Relaxed structures from a DFT study of Hf on Si's site in SiC (P63mc); 4H polytype, quasi-cubic (k) Si site, neutral

They can include metastable forms, forms that only their symmetry keeps from distorting, and reference structures, such as a clean host or a free molecule. Many lattices were held, and may come from another functional.

A supercell with the defect (36 C, 1 Hf and 35 Si atoms), relaxed in r2SCAN:
72
Lattice="9.228 0 0 4.614 7.9917 0 0 0 10.0714" pbc="T T T"
Si 4.614 2.664 0
C 4.614 2.664 1.887
C 7.692 2.661 1.889
C 10.763 2.661 1.889
C 6.151 5.331 1.889
C 9.228 5.328 1.88
C 12.305 5.331 1.889
C 7.686 7.99 1.889
C 10.769 7.99 1.889
C 0 0 2.062
Si 3.076 1.776 2.519
Si 6.151 1.776 2.519
Si 4.614 4.439 2.519
Si 7.691 4.44 2.514
Si 10.765 4.44 2.514
Si 9.228 7.102 2.514
Si 9.228 1.784 2.558
Si 6.159 7.099 2.558
Si 12.296 7.099 2.558
C 3.076 1.776 4.412
C 6.152 1.776 4.412
C 9.228 1.789 4.444
C 4.614 4.44 4.412
C 7.692 4.441 4.402
C 10.763 4.441 4.402
C 6.163 7.097 4.444
C 9.228 7.101 4.402
C 12.293 7.097 4.444
Si 4.614 2.664 5.038
Si 7.687 2.673 5.035
Si 10.768 2.673 5.035
Si 6.159 5.321 5.035
Si 9.228 5.328 5.029
Si 12.297 5.321 5.035
Si 7.699 7.989 5.035
Si 10.756 7.989 5.035
Si 0 0 5.051
C 4.614 2.664 6.93
C 7.687 2.677 6.91
C 10.769 2.677 6.91
C 6.162 5.318 6.91
C 9.228 5.328 6.918
C 12.294 5.318 6.91
C 7.703 7.988 6.91
C 10.753 7.988 6.91
C 0 0 6.966
Si 1.576 0.91 7.529
Si 7.651 0.91 7.529
Si 9.228 3.552 7.547
Si 4.614 6.171 7.529
Si 7.69 6.216 7.547
Si 10.766 6.216 7.547
Si 4.614 0.886 7.559
Si 3.075 3.553 7.559
Si 6.153 3.552 7.559
C 1.707 0.986 9.371
C 7.521 0.986 9.371
C 9.228 3.549 9.443
C 4.614 6.02 9.371
C 7.687 6.217 9.443
C 10.768 6.217 9.443
C 4.614 0.885 9.453
C 3.073 3.553 9.453
C 6.154 3.553 9.453
Hf 0 0 10.025
Si 3.103 0.006 10.068
Si 6.125 0.006 10.068
Si 1.556 2.684 10.068
Si 7.671 2.684 10.068
Si 3.067 5.301 10.068
Si 6.16 5.302 10.068
Si 9.228 5.328 10.065

A supercell with the defect (128 C, 1 Hf and 127 Si atoms), relaxed in r2SCAN:
256
Lattice="12.304 0 0 6.152 10.6556 0 0 0 20.1428" pbc="T T T"
Si 4.618 2.666 -0.002
Si 9.229 5.328 0.003
Si 12.303 5.329 -0.001
Si 15.378 5.329 0.003
Si 10.767 7.99 -0.001
Si 13.838 7.989 -0.001
Si 12.304 10.653 0.003
C 3.078 -0.001 1.889
C 9.226 -0.001 1.889
C 1.538 2.665 1.889
C 4.614 2.664 1.887
C 7.69 2.664 1.887
C 10.765 2.665 1.888
C 6.152 5.328 1.887
C 9.229 5.328 1.89
C 12.304 5.327 1.888
C 15.378 5.329 1.891
C 4.613 7.991 1.888
C 7.691 7.99 1.888
C 10.766 7.992 1.888
C 13.842 7.991 1.888
C 12.304 10.653 1.891
C 0 0 2.049
Si 3.077 1.777 2.521
Si 6.153 1.776 2.519
Si 9.228 1.776 2.521
Si 4.615 4.441 2.519
Si 7.691 4.441 2.519
Si 10.766 4.442 2.522
Si 13.843 4.442 2.523
Si 6.152 7.104 2.521
Si 9.23 7.103 2.522
Si 12.305 7.104 2.519
Si 15.38 7.103 2.523
Si 10.769 9.768 2.523
Si 13.841 9.768 2.523
Si 12.305 1.788 2.551
Si 7.701 9.762 2.551
Si 16.909 9.763 2.551
C 3.077 1.777 4.416
C 6.154 1.778 4.413
C 9.231 1.777 4.416
C 12.306 1.793 4.439
C 4.616 4.441 4.413
C 7.692 4.441 4.413
C 10.767 4.443 4.416
C 13.845 4.443 4.416
C 6.154 7.107 4.416
C 9.231 7.104 4.416
C 12.306 7.105 4.413
C 15.381 7.104 4.416
C 7.705 9.761 4.439
C 10.769 9.769 4.416
C 13.843 9.769 4.416
C 16.907 9.762 4.439
Si 0.001 0.001 5.037
Si 3.082 0 5.047
Si 6.153 0.001 5.038
Si 9.224 0 5.047
Si 1.541 2.669 5.047
Si 4.615 2.665 5.037
Si 7.691 2.665 5.037
Si 10.765 2.669 5.047
Si 3.078 5.328 5.038
Si 6.153 5.329 5.037
Si 9.229 5.328 5.038
Si 12.305 5.329 5.038
Si 4.612 7.989 5.047
Si 7.694 7.988 5.047
Si 10.767 7.992 5.038
Si 13.843 7.992 5.038
C 0 0 6.927
C 3.079 0.002 6.931
C 6.152 0.001 6.925
C 9.226 0.002 6.931
C 1.541 2.665 6.931
C 4.615 2.664 6.925
C 7.69 2.664 6.925
C 10.764 2.666 6.931
C 3.077 5.327 6.925
C 6.152 5.327 6.925
C 9.228 5.327 6.925
C 12.304 5.328 6.925
C 4.614 7.989 6.931
C 7.69 7.989 6.931
C 10.766 7.992 6.925
C 13.842 7.992 6.925
Si 1.537 0.887 7.558
Si 4.614 0.889 7.558
Si 7.688 0.888 7.558
Si 10.765 0.887 7.558
Si 3.077 3.552 7.558
Si 6.151 3.551 7.555
Si 9.226 3.552 7.558
Si 12.303 3.551 7.557
Si 4.614 6.214 7.558
Si 7.689 6.214 7.558
Si 10.765 6.215 7.554
Si 13.842 6.215 7.554
Si 6.151 8.879 7.558
Si 9.228 8.879 7.557
Si 12.303 8.88 7.554
Si 15.379 8.879 7.557
C 6.15 3.55 9.448
C 12.302 3.55 9.449
C 10.764 6.214 9.447
C 13.841 6.214 9.447
C 9.226 8.878 9.449
C 12.302 8.878 9.447
C 15.378 8.878 9.449
C 1.536 0.886 9.45
C 4.612 0.887 9.45
C 7.688 0.887 9.45
C 10.764 0.886 9.45
C 3.075 3.55 9.45
C 9.225 3.55 9.45
C 4.613 6.213 9.45
C 7.688 6.213 9.45
C 6.15 8.878 9.45
Si -0.001 -0.001 10.072
Si 3.075 -0.001 10.072
Si 6.151 0 10.071
Si 9.227 -0.001 10.072
Si 1.537 2.663 10.072
Si 4.614 2.663 10.072
Si 7.688 2.663 10.072
Si 10.765 2.663 10.072
Si 3.076 5.327 10.071
Si 6.151 5.326 10.072
Si 9.227 5.327 10.071
Si 12.303 5.327 10.069
Si 4.613 7.991 10.072
Si 7.689 7.991 10.072
Si 10.765 7.99 10.069
Si 13.841 7.99 10.069
C 0 0 11.959
C 3.075 -0.001 11.959
C 6.152 0 11.956
C 9.228 -0.001 11.959
C 1.537 2.663 11.959
C 4.615 2.664 11.958
C 7.689 2.664 11.958
C 10.766 2.663 11.959
C 3.076 5.327 11.956
C 6.152 5.327 11.958
C 9.227 5.327 11.956
C 12.304 5.328 11.954
C 4.614 7.992 11.959
C 7.69 7.992 11.959
C 10.767 7.991 11.954
C 13.841 7.991 11.954
Si 3.078 1.777 12.587
Si 6.153 1.776 12.589
Si 9.228 1.777 12.587
Si 12.305 1.774 12.59
Si 4.615 4.44 12.589
Si 7.691 4.44 12.589
Si 10.767 4.442 12.584
Si 13.842 4.442 12.584
Si 6.153 7.103 12.587
Si 9.23 7.104 12.584
Si 12.305 7.104 12.585
Si 15.379 7.104 12.584
Si 7.689 9.769 12.59
Si 10.768 9.767 12.584
Si 13.842 9.767 12.584
Si 16.921 9.769 12.59
C 3.079 1.778 14.479
C 6.154 1.777 14.482
C 9.229 1.778 14.479
C 12.306 1.776 14.486
C 4.616 4.442 14.482
C 7.692 4.442 14.482
C 10.769 4.445 14.475
C 13.843 4.445 14.474
C 6.154 7.104 14.479
C 9.233 7.104 14.475
C 12.306 7.105 14.478
C 15.378 7.104 14.474
C 7.69 9.77 14.486
C 10.771 9.767 14.474
C 13.841 9.767 14.474
C 16.922 9.77 14.487
Si 0.001 0.001 15.122
Si 6.153 -0.001 15.101
Si 4.615 2.665 15.106
Si 7.691 2.665 15.106
Si 10.766 2.671 15.096
Si 13.844 2.672 15.095
Si 6.153 5.329 15.106
Si 9.23 5.329 15.101
Si 12.305 5.33 15.102
Si 15.38 5.33 15.101
Si 7.696 7.988 15.096
Si 10.768 7.992 15.102
Si 13.842 7.992 15.102
Si 16.914 7.988 15.095
Si 9.236 10.654 15.095
Si 15.375 10.654 15.095
C 0.001 0.001 17.041
C 4.614 2.664 16.995
C 7.691 2.664 16.995
C 10.764 2.678 16.975
C 13.845 2.679 16.974
C 6.152 5.328 16.995
C 9.23 5.329 16.988
C 12.304 5.329 16.99
C 15.378 5.33 16.987
C 7.701 7.983 16.975
C 10.768 7.991 16.99
C 13.84 7.991 16.99
C 16.907 7.983 16.974
C 15.366 10.65 16.974
C 9.243 10.65 16.974
C 12.305 10.653 16.987
Si 1.583 0.913 17.598
Si 4.621 0.885 17.623
Si 7.683 0.885 17.623
Si 10.722 0.912 17.6
Si 3.077 3.558 17.623
Si 6.152 3.551 17.625
Si 9.226 3.558 17.623
Si 12.303 3.553 17.616
Si 4.609 6.211 17.623
Si 7.694 6.211 17.623
Si 10.766 6.215 17.622
Si 13.841 6.215 17.622
Si 6.151 8.829 17.6
Si 9.229 8.878 17.616
Si 12.303 8.878 17.622
Si 15.377 8.878 17.616
C 1.723 0.993 19.443
C 10.581 0.989 19.445
C 6.148 8.669 19.445
C 4.643 0.887 19.517
C 7.659 0.887 19.517
C 12.302 3.548 19.514
C 3.09 3.577 19.518
C 6.151 3.551 19.518
C 9.212 3.576 19.518
C 4.598 6.189 19.517
C 7.703 6.19 19.518
C 10.765 6.214 19.518
C 13.839 6.214 19.518
C 9.225 8.879 19.514
C 12.301 8.877 19.518
C 15.377 8.877 19.514
Hf 0.005 0.004 20.081
Si 3.12 0.007 20.138
Si 9.184 0.006 20.138
Si 1.567 2.698 20.138
Si 7.686 2.665 20.141
Si 10.734 2.696 20.137
Si 6.151 5.323 20.141
Si 7.702 7.949 20.137
Si 4.598 7.95 20.137

A supercell with the defect (36 C, 1 Hf and 35 Si atoms), relaxed in HSE06 with r2SCAN's correction to the forces for the k-mesh:
72
Lattice="9.2062 0 0 4.6031 7.9728 0 0 0 10.0483" pbc="T T T"
C 1.532 2.654 1.884
C 4.603 2.657 1.882
C 7.675 2.655 1.884
C 3.07 5.318 1.884
C 6.137 5.318 1.884
C 9.207 5.314 1.874
C 7.669 7.971 1.884
C 10.745 7.971 1.884
C 0 -0.001 2.057
Si 3.072 1.774 2.512
Si 6.14 1.774 2.512
Si 4.606 4.431 2.512
Si 7.676 4.432 2.507
Si 10.742 4.432 2.507
Si 9.209 7.087 2.507
Si 9.209 1.783 2.552
Si 6.149 7.084 2.552
Si 12.27 7.084 2.552
C 3.075 1.777 4.401
C 6.144 1.777 4.401
C 9.213 1.791 4.433
C 4.61 4.435 4.401
C 7.681 4.437 4.39
C 10.744 4.437 4.39
C 6.156 7.086 4.433
C 9.213 7.09 4.39
C 12.27 7.086 4.433
Si 0.003 0.003 5.038
Si 3.082 0.001 5.022
Si 6.131 0.001 5.022
Si 4.606 2.661 5.025
Si 7.672 2.671 5.022
Si 10.747 2.671 5.022
Si 6.148 5.311 5.022
Si 9.21 5.318 5.017
Si 12.271 5.311 5.022
C 0.001 0 6.948
C 4.604 2.657 6.913
C 7.67 2.671 6.893
C 10.745 2.671 6.893
C 6.149 5.305 6.893
C 9.207 5.315 6.901
C 12.266 5.305 6.893
C 7.687 7.969 6.893
C 10.728 7.969 6.893
Si 1.571 0.906 7.509
Si 4.602 0.882 7.542
Si 7.632 0.906 7.509
Si 3.066 3.542 7.542
Si 6.137 3.542 7.541
Si 9.205 3.541 7.529
Si 4.601 6.154 7.509
Si 7.67 6.199 7.529
Si 10.739 6.199 7.529
C 1.698 0.978 9.348
C 7.497 0.978 9.348
C 4.597 6.001 9.348
C 4.598 0.878 9.43
C 3.061 3.539 9.43
C 6.134 3.54 9.43
C 9.2 3.535 9.42
C 7.664 6.197 9.42
C 10.737 6.197 9.42
Si 3.094 0.003 10.044
Si 6.107 0.003 10.044
Si 1.55 2.676 10.044
Si 4.6 2.655 10.047
Si 7.65 2.677 10.044
Si 3.057 5.286 10.044
Si 6.143 5.286 10.044
Si 9.203 5.313 10.041
Hf 13.807 7.971 9.999

A supercell with the defect (36 C, 1 Hf and 35 Si atoms), relaxed in PBEsol with r2SCAN's correction to the forces for the k-mesh:
72
Lattice="9.2371 0 0 4.6185 7.9995 0 0 0 10.0796" pbc="T T T"
Si 4.615 2.664 -0.001
C 1.537 2.663 1.89
C 4.619 2.666 1.888
C 7.701 2.664 1.89
C 3.08 5.336 1.89
C 6.158 5.336 1.89
C 9.238 5.332 1.88
C 7.695 7.997 1.89
C 10.781 7.997 1.89
C 0 -0.001 2.06
Si 3.083 1.779 2.52
Si 6.161 1.779 2.52
Si 4.621 4.445 2.52
Si 7.702 4.447 2.515
Si 10.778 4.446 2.515
Si 9.24 7.111 2.515
Si 9.24 1.79 2.557
Si 6.17 7.107 2.557
Si 12.311 7.107 2.557
C 3.086 1.784 4.415
C 6.165 1.784 4.415
C 9.244 1.797 4.446
C 4.625 4.451 4.415
C 7.707 4.452 4.404
C 10.78 4.452 4.404
C 6.176 7.111 4.446
C 9.244 7.114 4.404
C 12.312 7.11 4.446
Si 3.093 0.001 5.037
Si 6.152 0.001 5.038
Si 4.622 2.67 5.042
Si 7.698 2.68 5.038
Si 10.783 2.68 5.038
Si 6.168 5.33 5.038
Si 9.241 5.337 5.033
Si 12.312 5.329 5.037
Si 0.004 0.004 5.051
C 4.62 2.666 6.935
C 7.695 2.68 6.915
C 10.781 2.68 6.915
C 6.169 5.323 6.915
C 9.238 5.333 6.923
C 12.307 5.323 6.915
C 7.713 7.995 6.914
C 10.764 7.995 6.915
C 0.002 0 6.967
Si 1.575 0.908 7.531
Si 7.66 0.907 7.531
Si 4.617 6.178 7.531
Si 4.617 0.885 7.566
Si 3.076 3.554 7.566
Si 6.158 3.553 7.566
Si 9.236 3.553 7.552
Si 7.696 6.219 7.552
Si 10.775 6.219 7.552
C 1.702 0.981 9.376
C 7.524 0.979 9.377
C 9.231 3.548 9.449
C 4.611 6.023 9.377
C 7.689 6.217 9.449
C 10.772 6.217 9.449
C 4.613 0.88 9.46
C 3.07 3.551 9.46
C 6.154 3.551 9.46
Hf 4.617 7.998 10.032
Si 3.102 0.001 10.078
Si 6.13 0.001 10.077
Si 1.552 2.685 10.077
Si 7.678 2.685 10.077
Si 3.065 5.307 10.077
Si 6.164 5.307 10.077
Si 9.234 5.331 10.072
